Relaxed structures from a DFT study of a 5-layer stack of MoSe2 in AbA CaC AbA CaC AbA stacking; sites lettered from the bottom, anions in capitals

They can include metastable forms, forms that only their symmetry keeps from distorting, and reference structures, such as a clean host or a free molecule. Many lattices were held, and may come from another functional.

A free-standing sheet (5 Mo and 10 Se atoms), relaxed in r2SCAN+rVV10:
15
Lattice="2.8598 -1.6511 0 2.8598 1.6511 0 0 0 44" pbc="T T F"
Se 0 0 7.195
Mo 1.907 0 8.856
Se 0 0 10.517
Se 3.813 0 13.77
Mo 0 0 15.431
Se 3.813 0 17.092
Se 0 0 20.339
Mo 1.907 0 22
Se 0 0 23.661
Se 3.813 0 26.908
Mo 0 0 28.569
Se 3.813 0 30.23
Se 0 0 33.483
Mo 1.907 0 35.144
Se 0 0 36.805

A free-standing sheet (5 Mo and 10 Se atoms), relaxed in rev-vdW-DF2:
15
Lattice="2.8525 -1.6469 0 2.8525 1.6469 0 0 0 44" pbc="T T F"
Se 0 0 7.292
Mo 1.902 0 8.97
Se 0 0 10.65
Se 3.803 0 13.805
Mo 0 0 15.485
Se 3.803 0 17.165
Se 0 0 20.32
Mo 1.902 0 22
Se 0 0 23.68
Se 3.803 0 26.835
Mo 0 0 28.515
Se 3.803 0 30.195
Se 0 0 33.35
Mo 1.902 0 35.03
Se 0 0 36.708

A free-standing sheet (5 Mo and 10 Se atoms), relaxed in optB86b-vdW:
15
Lattice="2.8502 -1.6456 0 2.8502 1.6456 0 0 0 44" pbc="T T F"
Se 0 0 7.261
Mo 1.9 0 8.94
Se 0 0 10.62
Se 3.8 0 13.789
Mo 0 0 15.469
Se 3.8 0 17.15
Se 0 0 20.32
Mo 1.9 0 22
Se 0 0 23.68
Se 3.8 0 26.85
Mo 0 0 28.531
Se 3.8 0 30.211
Se 0 0 33.38
Mo 1.9 0 35.06
Se 0 0 36.739

A free-standing sheet (5 Mo and 10 Se atoms), relaxed in LDA:
15
Lattice="2.8095 -1.6221 0 2.8095 1.6221 0 0 0 44" pbc="T T F"
Se 0 0 7.59
Mo 1.873 0 9.253
Se 0 0 10.916
Se 3.746 0 13.958
Mo 0 0 15.623
Se 3.746 0 17.287
Se 0 0 20.336
Mo 1.873 0 22
Se 0 0 23.664
Se 3.746 0 26.713
Mo 0 0 28.377
Se 3.746 0 30.042
Se 0 0 33.084
Mo 1.873 0 34.747
Se 0 0 36.41
